Relaxed point defects in Ti4N5 (C2/m)

Each is one defect in a periodic cell, named by the atoms that it adds and removes. Nearby atoms may have rearranged, and its site needn't be the most stable one. Unless it was free, the lattice is the bulk crystal's, which may come from another functional.

One interstitial He atom (HeN10Ti8), relaxed in PBE with the lattice free:
19
Lattice="-4.9828 1.4888 -0.0096 -0.0002 -5.9558 0.0004 1.0954 4.4664 6.4108" pbc="T T T"
He -0.063 -0.005 0.037
N -1.694 -4.465 0.786
N -1.699 -1.499 0.784
Ti -3.025 -2.973 1.217
Ti -3.015 -0.016 1.21
N -4.285 -1.497 1.988
N -4.262 1.487 2.055
Ti -0.678 -1.497 2.501
Ti -0.695 1.485 2.491
N -2.007 -0.006 3.238
N -2.007 2.972 3.237
Ti -3.318 -1.496 3.984
Ti -3.335 1.485 3.974
N 0.249 -1.499 4.42
N 0.272 1.486 4.487
Ti -0.999 0.005 5.265
Ti -0.988 2.962 5.258
N -2.315 1.487 5.691
N -2.319 4.454 5.689
